Relaxed structures: R-3m NaYS2(0001) on P-3m1 Mg3Sb2(10-11)

8 cells of NaYS2(0001) on 3 of Mg3Sb2(10-11), with [5-1-40] along [1-10-1]; the film is strained by +3.8% and −0.3% in the plane and −1.3% along its normal. The learned potential PET-MAD placed the film on the substrate, for up to three pairs of terminations. DFT then relaxed up to 6 Å on each side of the interface, with the rest of the substrate held and the rest of the film rigid, and the same atoms of each slab alone.

The interface (63 Mg, 24 Na, 48 S, 42 Sb and 24 Y atoms), relaxed in r2SCAN+rVV10:
201
Lattice="-6.8386 -8.2143 0 6.8386 -8.2143 0 0 0 57.6" pbc="T T F"
Mg -0.003 -14.894 7.287
Mg -2.283 -6.68 7.287
Mg 2.276 -6.68 7.287
Sb -2.283 -13.355 7.657
Sb 2.276 -13.355 7.657
Sb -0.003 -5.14 7.657
Mg -0.001 -11.308 8.342
Sb -2.283 -9.316 8.299
Sb 2.277 -9.316 8.299
Mg -2.28 -3.093 8.342
Mg 2.279 -3.094 8.342
Sb -0.003 -1.102 8.299
Mg -4.563 -7.839 9.137
Mg -0.004 -7.839 9.137
Mg 4.555 -7.84 9.137
Mg -2.277 -13.094 10.488
Mg 2.282 -13.094 10.488
Mg 0.002 -4.879 10.488
Sb -0.001 -11.548 11.214
Sb -2.281 -3.334 11.214
Sb 2.278 -3.334 11.214
Mg -2.276 -9.432 11.421
Mg 2.284 -9.432 11.421
Mg 0.004 -1.218 11.421
Sb -4.559 -7.42 11.92
Sb 0 -7.42 11.92
Sb 4.559 -7.42 11.92
Mg 0 -14.12 12.591
Mg -2.279 -5.906 12.591
Mg 2.279 -5.906 12.591
Mg 0 -11.174 13.977
Mg -2.279 -2.959 13.977
Mg 2.28 -2.959 13.977
Sb -2.279 -9.659 14.648
Sb 2.28 -9.659 14.648
Sb 0 -1.445 14.648
Mg -4.559 -7.591 15.015
Mg 0 -7.591 15.015
Mg 4.559 -7.591 15.015
Sb 0 -13.737 15.382
Sb -2.279 -5.523 15.382
Sb 2.28 -5.523 15.382
Mg -2.279 -12.223 16.053
Mg 2.28 -12.223 16.053
Mg 0 -4.008 16.053
Mg -2.279 -9.276 17.439
Mg 2.28 -9.276 17.439
Mg 0 -1.062 17.439
Sb -4.559 -7.762 18.11
Sb 0 -7.762 18.11
Sb 4.559 -7.762 18.11
Mg 0 -13.908 18.477
Mg -2.279 -5.693 18.477
Mg 2.28 -5.693 18.477
Sb -2.279 -11.839 18.844
Sb 2.28 -11.839 18.844
Sb 0 -3.625 18.844
Mg -4.559 -10.325 19.515
Mg 0 -10.325 19.515
Mg 4.559 -10.325 19.515
Mg -4.559 -7.378 20.902
Mg 0 -7.378 20.902
Mg 4.559 -7.378 20.902
Sb 0 -14.078 21.572
Sb -2.279 -5.864 21.572
Sb 2.28 -5.864 21.572
Mg -2.28 -12.01 21.939
Mg 2.279 -12.01 21.939
Mg 0 -3.795 21.939
Sb -4.559 -9.941 22.306
Sb 0 -9.941 22.306
Sb 4.559 -9.941 22.306
Mg -2.279 -8.427 22.977
Mg 2.28 -8.427 22.977
Mg 0 -0.213 22.977
Mg 0 -13.695 24.364
Mg -2.28 -5.48 24.364
Mg 2.28 -5.48 24.364
Sb 0.013 -3.993 25.04
Sb -2.274 -12.201 25.167
Sb 2.256 -12.197 25.177
Mg -4.512 -10.226 25.605
Mg 4.536 -10.244 25.618
Sb -0.004 -16.286 25.698
Mg -0.027 -10.152 25.702
Sb 2.298 -8.088 25.711
Sb -2.273 -8.009 25.726
Mg -4.588 -6.549 26.431
Mg 0.069 -6.556 26.478
Mg 4.534 -6.558 26.53
Mg 0.193 -3.597 27.824
Mg -2.218 -11.983 28.062
Mg 2.002 -11.798 28.059
Mg -0.035 -0.219 28.447
Mg -2.497 -8.483 28.506
Mg 2.327 -8.259 28.611
Sb 4.568 -10.507 28.652
Sb -0.12 -10.18 28.75
Mg -2.296 -5.119 28.825
Sb -4.54 -10.393 28.895
Sb -4.743 -6.314 29.248
Sb 4.527 -6.423 29.345
Sb 0.207 -6.136 29.273
Mg 2.447 -4.693 30.411
Na -0.421 -12.389 31.138
Na -0.608 -3.724 31.278
Na -0.365 -8.367 31.353
Na 6.131 -8.099 31.509
Mg -4.007 -6.143 31.894
S 1.794 -4.096 32.88
S 1.807 -12.397 33.048
S -1.607 -10.239 33.037
S -1.742 -6.116 32.956
S -1.578 -14.31 33.147
S 1.791 -8.192 33.056
S -5.059 -8.073 33.059
S -1.626 -1.985 33.094
Y 0.697 -6.15 34.428
Y -2.735 -12.275 34.463
Y 0.68 -10.213 34.488
Y -2.742 -8.228 34.544
Y 4.056 -8.149 34.515
Y 0.675 -2.008 34.483
Y -2.747 -4.027 34.57
Y 0.632 -14.325 34.683
S -0.409 -4.08 35.943
S -0.473 -12.236 36.044
S -3.889 -10.242 35.984
S 2.956 -10.231 36.023
S -0.45 -8.159 35.978
S 6.38 -8.219 36.042
S -3.832 -6.123 36.05
S 2.925 -6.089 35.981
Na -1.592 -14.332 37.771
Na 1.827 -12.278 37.771
Na -1.592 -10.224 37.771
Na -5.012 -8.171 37.771
Na 1.827 -8.171 37.771
Na -1.592 -6.117 37.771
Na 1.827 -4.064 37.771
Na -1.592 -2.01 37.771
S 0.674 -14.334 39.519
S -2.745 -12.28 39.519
S 0.674 -10.226 39.519
S -2.745 -8.173 39.519
S 4.094 -8.173 39.519
S 0.674 -6.119 39.519
S -2.745 -4.066 39.519
S 0.674 -2.012 39.519
Y -0.451 -12.278 41.006
Y -3.871 -10.225 41.006
Y 2.968 -10.225 41.006
Y -0.451 -8.171 41.006
Y 6.387 -8.171 41.006
Y -3.871 -6.118 41.006
Y 2.968 -6.118 41.006
Y -0.451 -4.064 41.006
S -1.578 -14.332 42.494
S 1.841 -12.278 42.494
S -1.578 -10.225 42.494
S -4.998 -8.171 42.494
S 1.841 -8.171 42.494
S -1.578 -6.118 42.494
S 1.841 -4.064 42.494
S -1.578 -2.011 42.494
Na 0.687 -14.332 44.243
Na -2.732 -12.278 44.243
Na 0.687 -10.225 44.243
Na -2.732 -8.171 44.243
Na 4.106 -8.171 44.243
Na 0.687 -6.117 44.243
Na -2.732 -4.064 44.243
Na 0.687 -2.01 44.243
S -0.429 -12.279 46.009
S -3.901 -10.226 46.008
S 2.937 -10.226 46.008
S -0.429 -8.172 46.009
S 6.41 -8.172 46.009
S -3.901 -6.119 46.008
S 2.937 -6.119 46.008
S -0.429 -4.065 46.009
Y -1.603 -14.334 47.462
Y 1.864 -12.283 47.517
Y -1.603 -10.226 47.462
Y -4.974 -8.175 47.517
Y 1.864 -8.175 47.517
Y -1.603 -6.119 47.462
Y 1.864 -4.068 47.517
Y -1.603 -2.012 47.462
S -2.69 -12.278 48.948
S -2.69 -8.171 48.948
S 4.149 -8.171 48.948
S -2.69 -4.064 48.948
S 0.697 -14.332 49.013
S 0.697 -10.225 49.013
S 0.697 -6.118 49.013
S 0.697 -2.01 49.013
Na -0.427 -12.278 50.337
Na -0.427 -8.171 50.337
Na 6.411 -8.171 50.337
Na -0.428 -4.064 50.337

The strained slab of R-3m NaYS2(0001) alone (24 Na, 48 S and 24 Y atoms), relaxed in r2SCAN+rVV10:
96
Lattice="-6.8386 -8.2143 0 6.8386 -8.2143 0 0 0 32" pbc="T T F"
Na -0.488 -12.268 6.674
Na -0.488 -8.16 6.675
Na 6.35 -8.161 6.675
Na -0.489 -4.053 6.675
S -1.617 -14.321 7.991
S -1.617 -10.214 7.99
S -1.617 -6.107 7.991
S -1.617 -2 7.991
S 1.775 -12.267 8.061
S -5.064 -8.16 8.061
S 1.775 -8.16 8.061
S 1.774 -4.053 8.061
Y 0.688 -14.321 9.538
Y -2.783 -12.268 9.493
Y 0.688 -10.214 9.538
Y -2.783 -8.161 9.493
Y 4.056 -8.161 9.494
Y 0.688 -6.107 9.538
Y -2.783 -4.053 9.493
Y 0.688 -2 9.538
S -0.484 -12.267 11.003
S -3.854 -10.214 11
S 2.984 -10.214 11.001
S -0.484 -8.16 11.003
S 6.355 -8.16 11.003
S -3.854 -6.107 11
S 2.984 -6.106 11
S -0.483 -4.053 11.003
Na -1.598 -14.32 12.763
Na 1.822 -12.266 12.763
Na -1.598 -10.213 12.763
Na -5.017 -8.159 12.763
Na 1.822 -8.159 12.763
Na -1.598 -6.106 12.763
Na 1.822 -4.052 12.763
Na -1.598 -1.999 12.763
S 0.669 -14.322 14.512
S -2.75 -12.268 14.512
S 0.669 -10.215 14.512
S -2.75 -8.161 14.512
S 4.088 -8.161 14.512
S 0.669 -6.108 14.512
S -2.75 -4.054 14.512
S 0.669 -2.001 14.512
Y -0.457 -12.267 15.998
Y -3.876 -10.213 15.998
Y 2.963 -10.213 15.998
Y -0.457 -8.159 15.998
Y 6.382 -8.159 15.998
Y -3.876 -6.106 15.998
Y 2.963 -6.106 15.998
Y -0.457 -4.052 15.998
S -1.583 -14.32 17.487
S 1.836 -12.267 17.487
S -1.583 -10.213 17.487
S -5.003 -8.16 17.487
S 1.836 -8.16 17.487
S -1.583 -6.106 17.487
S 1.836 -4.053 17.487
S -1.583 -1.999 17.487
Na 0.682 -14.32 19.236
Na -2.737 -12.266 19.236
Na 0.682 -10.213 19.236
Na -2.737 -8.159 19.236
Na 4.101 -8.159 19.236
Na 0.682 -6.106 19.236
Na -2.737 -4.052 19.236
Na 0.682 -1.999 19.236
S -0.434 -12.268 21.001
S -3.906 -10.214 21
S 2.932 -10.214 21
S -0.434 -8.161 21.001
S 6.405 -8.161 21.001
S -3.906 -6.107 21
S 2.932 -6.107 21
S -0.434 -4.053 21.001
Y -1.608 -14.322 22.454
Y 1.859 -12.271 22.509
Y -1.608 -10.215 22.454
Y -4.979 -8.164 22.509
Y 1.859 -8.164 22.509
Y -1.608 -6.108 22.454
Y 1.859 -4.057 22.509
Y -1.608 -2.001 22.454
S -2.695 -12.267 23.941
S -2.695 -8.159 23.941
S 4.144 -8.159 23.941
S -2.695 -4.052 23.941
S 0.692 -14.32 24.006
S 0.692 -10.213 24.006
S 0.692 -6.106 24.006
S 0.692 -1.999 24.006
Na -0.433 -12.267 25.33
Na -0.433 -8.159 25.33
Na 6.406 -8.159 25.33
Na -0.433 -4.052 25.33
